Relaxed structures: Pt(001) on TiO2-ended SrTiO3(001) (cubic perovskite structure)

The metal film is strained to fit the substrate, and the learned potential PET-MAD placed it. DFT then relaxed the substrate's upper half and the film's two nearest planes, with the rest of the film rigid.

The substrate's slab alone (45 O, 15 Sr and 15 Ti atoms), relaxed in r2SCAN+rVV10:
75
Lattice="3.8971 7.7941 0 -7.7941 3.8971 0 0 0 29.1149" pbc="T T F"
O -1.949 1.949 5.5
O -5.846 5.846 5.5
O -1.949 5.846 5.5
O 1.948 5.846 5.5
O -1.949 9.743 5.5
Sr -7.793 3.898 5.688
Sr -3.896 3.898 5.688
Sr 0.001 3.898 5.688
Sr -3.896 7.795 5.688
Sr 0.001 7.795 5.688
O -3.897 1.949 7.447
Ti -1.947 1.949 7.401
O 0 1.949 7.447
O -5.844 3.897 7.447
O -1.947 3.897 7.447
Ti -5.844 5.846 7.401
O -3.897 5.846 7.447
Ti -1.947 5.846 7.401
O 0 5.846 7.447
Ti 1.95 5.846 7.401
O -5.844 7.794 7.447
O -1.947 7.794 7.447
O 1.95 7.794 7.447
O -3.897 9.743 7.447
Ti -1.947 9.743 7.401
Sr 0 0 9.417
O -1.949 1.948 9.417
Sr -3.897 3.897 9.417
Sr 0 3.897 9.417
O -5.846 5.846 9.417
O -1.949 5.846 9.417
O 1.949 5.846 9.417
Sr -3.897 7.794 9.417
Sr 0 7.794 9.417
O -1.949 9.743 9.417
Ti -1.971 1.963 11.329
O -1.934 3.89 11.349
O -3.886 5.837 11.349
Ti -5.867 5.861 11.331
Ti -1.971 5.86 11.333
Ti 1.927 5.86 11.332
O -3.885 9.733 11.35
Ti -1.972 9.757 11.33
O 0.011 1.94 11.354
O -5.831 3.89 11.35
O 0.012 5.837 11.355
O -5.831 7.787 11.354
O -1.933 7.787 11.354
O 1.964 7.788 11.351
O 0.011 9.734 11.352
O -1.937 1.942 13.316
O -5.826 5.834 13.314
O -1.939 5.834 13.313
O 1.97 5.841 13.314
O -1.938 9.738 13.316
Sr -0.019 0.013 13.42
Sr -3.917 3.909 13.42
Sr -0.02 3.908 13.427
Sr -3.915 7.806 13.427
Sr -0.023 7.806 13.424
Ti -2.001 1.98 15.149
O -3.855 1.929 15.245
O 0.044 1.928 15.24
O -5.807 3.87 15.244
O -1.906 3.875 15.241
O -3.856 5.825 15.249
O 0.044 5.826 15.237
Ti -5.895 5.88 15.151
Ti -1.996 5.876 15.153
Ti 1.901 5.88 15.15
O -5.808 7.77 15.236
O -1.908 7.768 15.238
O 1.987 7.769 15.24
O -3.856 9.72 15.25
Ti -1.999 9.778 15.152

The substrate's slab alone (45 O, 15 Sr and 15 Ti atoms), relaxed in r2SCAN+rVV10:
75
Lattice="3.8971 7.7941 0 -7.7941 3.8971 0 0 0 29.1149" pbc="T T F"
O -1.949 1.949 5.5
O -5.846 5.846 5.5
O -1.949 5.846 5.5
O 1.948 5.846 5.5
O -1.949 9.743 5.5
Sr -7.793 3.898 5.688
Sr -3.896 3.898 5.688
Sr 0.001 3.898 5.688
Sr -3.896 7.795 5.688
Sr 0.001 7.795 5.688
O -3.897 1.949 7.447
Ti -1.947 1.949 7.401
O 0 1.949 7.447
O -5.844 3.897 7.447
O -1.947 3.897 7.447
Ti -5.844 5.846 7.401
O -3.897 5.846 7.447
Ti -1.947 5.846 7.401
O 0 5.846 7.447
Ti 1.95 5.846 7.401
O -5.844 7.794 7.447
O -1.947 7.794 7.447
O 1.95 7.794 7.447
O -3.897 9.743 7.447
Ti -1.947 9.743 7.401
Sr 0 0 9.417
O -1.949 1.948 9.417
Sr -3.897 3.897 9.417
Sr 0 3.897 9.417
O -5.846 5.846 9.417
O -1.949 5.846 9.417
O 1.949 5.846 9.417
Sr -3.897 7.794 9.417
Sr 0 7.794 9.417
O -1.949 9.743 9.417
Ti -1.934 1.936 11.333
Ti -5.831 5.833 11.333
Ti -1.934 5.833 11.333
Ti 1.963 5.833 11.333
Ti -1.934 9.73 11.333
O -3.904 1.956 11.353
O -0.007 1.956 11.353
O -5.855 3.903 11.353
O -1.958 3.903 11.353
O 1.94 3.903 11.353
O -3.904 5.854 11.353
O -0.007 5.853 11.353
O -1.958 7.8 11.353
O 1.94 7.8 11.353
O -3.904 9.751 11.353
O -1.961 1.96 13.315
O -5.858 5.858 13.315
O -1.961 5.858 13.315
O 1.936 5.858 13.315
O -1.961 9.755 13.315
Sr -3.88 3.88 13.422
Sr 0.018 3.88 13.422
Sr -3.88 7.777 13.422
Sr 0.018 7.777 13.422
Sr -3.88 11.674 13.422
Ti -1.9 1.9 15.153
O -3.938 1.986 15.244
O -0.041 1.986 15.244
O -5.883 3.938 15.244
O -1.986 3.938 15.244
O 1.911 3.938 15.244
Ti -5.797 5.797 15.153
Ti -1.9 5.797 15.153
Ti 1.997 5.797 15.153
O -3.938 5.883 15.244
O -0.041 5.883 15.244
O -1.986 7.835 15.244
O 1.911 7.835 15.244
Ti -1.9 9.694 15.153
O -3.938 9.78 15.244

The strained film alone (40 Pt atoms), relaxed in r2SCAN+rVV10:
40
Lattice="3.8971 7.7941 0 -7.7941 3.8971 0 0 0 29.1149" pbc="T T F"
Pt 1.127 2.909 17.542
Pt -1.601 3.299 17.542
Pt -4.329 3.689 17.542
Pt -7.057 4.078 17.542
Pt 1.516 5.637 17.542
Pt -1.212 6.027 17.542
Pt -3.94 6.417 17.542
Pt 1.906 8.365 17.542
Pt -0.822 8.755 17.542
Pt -3.55 9.144 17.542
Pt -0.43 1.743 19.476
Pt -3.158 2.133 19.476
Pt -0.041 4.471 19.476
Pt -2.769 4.861 19.476
Pt -5.496 5.25 19.476
Pt 3.077 6.809 19.476
Pt 0.349 7.199 19.476
Pt -2.379 7.589 19.476
Pt -5.107 7.978 19.476
Pt -1.989 10.317 19.476
Pt 1.131 2.916 21.433
Pt -1.597 3.306 21.433
Pt -4.325 3.696 21.433
Pt -7.053 4.086 21.433
Pt 1.521 5.644 21.433
Pt -1.207 6.034 21.433
Pt -3.935 6.424 21.433
Pt 1.91 8.372 21.433
Pt -0.818 8.762 21.433
Pt -3.545 9.152 21.433
Pt -0.428 1.747 23.396
Pt -3.156 2.137 23.396
Pt -0.038 4.475 23.396
Pt -2.766 4.865 23.396
Pt -5.494 5.255 23.396
Pt 3.08 6.814 23.396
Pt 0.352 7.203 23.396
Pt -2.376 7.593 23.396
Pt -5.104 7.983 23.396
Pt -1.987 10.321 23.396
